Relaxed point defects in AgBa4I3 (P2/c)

Each is one defect in a periodic cell, named by the atoms that it adds and removes. Nearby atoms may have rearranged, and its site needn't be the most stable one. Unless it was free, the lattice is the bulk crystal's, which may come from another functional.

One Ag vacancy (Ag5Ba24I18, net moment 1.8 μB), relaxed in r2SCAN+rVV10:
47
Lattice="0 -9.7994 0 -6.0271 -9.7994 -7.8417 14.1918 -19.5987 -15.7113" pbc="T T T"
I 7.484 -33.079 -21.59
Ba 8.874 -25.851 -19.765
Ba 4.874 -28.245 -19.685
Ba 4.717 -32.971 -19.553
Ba 8.827 -30.533 -19.623
Ag 6.145 -30.631 -17.707
I 10.498 -28.11 -17.669
I 6.128 -25.686 -17.658
I 10.498 -23.367 -17.669
Ba 7.564 -23.154 -15.801
Ba 7.45 -28.266 -15.698
Ba 3.462 -20.713 -15.734
Ba 12.169 -20.733 -15.716
Ba 3.345 -25.854 -15.608
Ba 12.122 -25.851 -15.573
I 9.139 -25.659 -13.751
I 4.752 -23.301 -13.76
I 0.388 -25.646 -13.735
I 0.388 -20.872 -13.735
I 9.143 -20.846 -13.734
Ag 4.764 -18.36 -13.748
Ba 6.18 -16.039 -11.892
Ba 6.066 -20.731 -11.776
Ba 2.079 -18.476 -11.786
Ba 1.984 -23.156 -11.668
I 7.804 -18.336 -9.861
Ag 3.402 -20.843 -9.814
I -1 -18.336 -9.766
I 3.402 -15.905 -9.814
I -0.983 -13.55 -9.802
I 7.787 -13.55 -9.826
Ba 4.819 -13.357 -7.959
Ba -3.94 -13.373 -7.916
Ba 0.738 -10.931 -7.852
Ba 4.725 -18.476 -7.842
Ba -4.097 -18.446 -7.785
Ba 0.624 -16.039 -7.736
I -2.335 -15.86 -5.876
I 2.052 -13.502 -5.867
I -2.34 -11.047 -5.894
Ag 2.04 -8.561 -5.879
Ba 3.459 -6.255 -4.019
Ba 3.342 -10.914 -3.894
Ba -0.646 -8.667 -3.93
Ba -0.76 -13.354 -3.826
I 0.676 -6.088 -1.969
Ag 0.659 -11.032 -1.92

One I vacancy (Ag6Ba24I17, net moment 1 μB), relaxed in r2SCAN+rVV10:
47
Lattice="0 -9.7994 0 -6.0271 -9.7994 -7.8417 14.1918 -19.5987 -15.7113" pbc="T T T"
Ag 7.484 -28.06 -21.59
Ba 8.854 -25.629 -19.796
Ba 4.869 -32.937 -19.748
Ba 8.769 -30.525 -19.698
Ba 4.75 -28.242 -19.694
Ag 6.092 -30.622 -17.746
I 10.498 -28.006 -17.669
I 6.062 -25.692 -17.709
I 10.498 -23.248 -17.669
Ba 7.501 -23.155 -15.871
Ba 7.383 -28.26 -15.751
Ba 3.406 -20.741 -15.8
Ba 3.297 -25.889 -15.647
Ba 12.226 -20.726 -15.641
Ba 12.142 -25.629 -15.542
I 9.068 -25.652 -13.82
I 4.682 -23.315 -13.809
I 9.052 -20.839 -13.79
Ag 4.717 -18.397 -13.798
I 0.388 -25.679 -13.735
I 0.388 -20.936 -13.735
Ba 6.128 -16.058 -11.956
Ba 6.013 -20.767 -11.81
Ba 2.069 -18.524 -11.802
Ba 1.942 -23.208 -11.628
I 7.835 -13.594 -9.95
I 7.723 -18.353 -9.899
Ag 3.402 -20.885 -9.814
I 3.402 -15.969 -9.814
I -0.919 -18.353 -9.728
I -1.031 -13.594 -9.677
Ba 4.862 -13.408 -8
Ba 4.735 -18.524 -7.826
Ba -3.973 -18.443 -7.775
Ba 0.791 -10.968 -7.818
Ba 0.676 -16.058 -7.671
Ba -4.092 -13.338 -7.722
I -2.264 -15.853 -5.808
I 2.121 -13.515 -5.819
I -2.248 -11.04 -5.838
Ag 2.087 -8.598 -5.829
Ba 3.507 -6.29 -3.98
Ba -0.579 -8.662 -3.877
Ba -0.698 -13.355 -3.757
Ba 3.398 -10.942 -3.827
Ag 0.712 -11.023 -1.882
I 0.742 -6.093 -1.919
